Relaxed crystal structures

Sc4InSe6 (Cmcm), relaxed in r2SCAN+rVV10:
{"group": "Cmcm", "cell": {"a": 3.883, "b": 12.911, "c": 20.242}, "sites": [["Sc", "8f", 0, 0.0887, 0.1298], ["Sc", "8f", 0, 0.3649, 0.041], ["In", "4c", 0, 0.8262, 0.25], ["Se", "4a", 0, 0, 0], ["Se", "4c", 0, 0.1554, 0.25], ["Se", "8f", 0, 0.2728, 0.5826], ["Se", "8f", 0, 0.4558, 0.1556]]}

Sc4InS6 (Cmcm), relaxed in r2SCAN+rVV10:
{"group": "Cmcm", "cell": {"a": 3.715, "b": 12.354, "c": 19.453}, "sites": [["Sc", "8f", 0, 0.0912, 0.1305], ["Sc", "8f", 0, 0.3664, 0.0413], ["In", "4c", 0, 0.8301, 0.25], ["S", "4a", 0, 0, 0], ["S", "4c", 0, 0.1573, 0.25], ["S", "8f", 0, 0.2728, 0.5812], ["S", "8f", 0, 0.4587, 0.1536]]}

Y4InSe6 (Cmcm), relaxed in r2SCAN+rVV10:
{"group": "Cmcm", "cell": {"a": 4.097, "b": 13.555, "c": 21.254}, "sites": [["Y", "8f", 0, 0.091, 0.1323], ["Y", "8f", 0, 0.3652, 0.0422], ["In", "4c", 0, 0.8313, 0.25], ["Se", "4a", 0, 0, 0], ["Se", "4c", 0, 0.1699, 0.25], ["Se", "8f", 0, 0.2729, 0.5824], ["Se", "8f", 0, 0.4573, 0.1572]]}

Sc4InTe6 (Cmcm), relaxed in r2SCAN+rVV10:
{"group": "Cmcm", "cell": {"a": 4.168, "b": 13.867, "c": 21.636}, "sites": [["Sc", "8f", 0, 0.0858, 0.1283], ["Sc", "8f", 0, 0.3628, 0.0398], ["In", "4c", 0, 0.823, 0.25], ["Te", "4a", 0, 0, 0], ["Te", "4c", 0, 0.1565, 0.25], ["Te", "8f", 0, 0.2726, 0.5848], ["Te", "8f", 0, 0.4516, 0.1582]]}

Sc4GaS6 (Cmcm), relaxed in r2SCAN+rVV10:
{"group": "Cmcm", "cell": {"a": 3.697, "b": 12.288, "c": 19.221}, "sites": [["Sc", "8f", 0, 0.0904, 0.1323], ["Sc", "8f", 0, 0.366, 0.0428], ["Ga", "4c", 0, 0.8247, 0.25], ["S", "4a", 0, 0, 0], ["S", "4c", 0, 0.1706, 0.25], ["S", "8f", 0, 0.2736, 0.5815], ["S", "8f", 0, 0.4581, 0.157]]}

KSc4S6 (Cmcm), relaxed in r2SCAN+rVV10:
{"group": "Cmcm", "cell": {"a": 3.731, "b": 12.381, "c": 19.674}, "sites": [["Sc", "8f", 0, 0.096, 0.1325], ["Sc", "8f", 0, 0.3677, 0.041], ["K", "4c", 0, 0.8436, 0.25], ["S", "4a", 0, 0, 0], ["S", "4c", 0, 0.152, 0.25], ["S", "8f", 0, 0.2724, 0.5794], ["S", "8f", 0, 0.4625, 0.1512]]}

KSc4Te6 (Cmcm), relaxed in r2SCAN+rVV10:
{"group": "Cmcm", "cell": {"a": 4.209, "b": 13.915, "c": 21.999}, "sites": [["Sc", "8f", 0, 0.0909, 0.1301], ["Sc", "8f", 0, 0.3645, 0.0393], ["K", "4c", 0, 0.8381, 0.25], ["Te", "4a", 0, 0, 0], ["Te", "4c", 0, 0.1498, 0.25], ["Te", "8f", 0, 0.2725, 0.5822], ["Te", "8f", 0, 0.4561, 0.1541]]}

TlSc4S6 (Cmcm), relaxed in r2SCAN+rVV10:
{"group": "Cmcm", "cell": {"a": 3.728, "b": 12.411, "c": 19.722}, "sites": [["Sc", "8f", 0, 0.0938, 0.1314], ["Sc", "8f", 0, 0.367, 0.0405], ["Tl", "4c", 0, 0.8361, 0.25], ["S", "4a", 0, 0, 0], ["S", "4c", 0, 0.1483, 0.25], ["S", "8f", 0, 0.2724, 0.5798], ["S", "8f", 0, 0.4615, 0.1502]]}
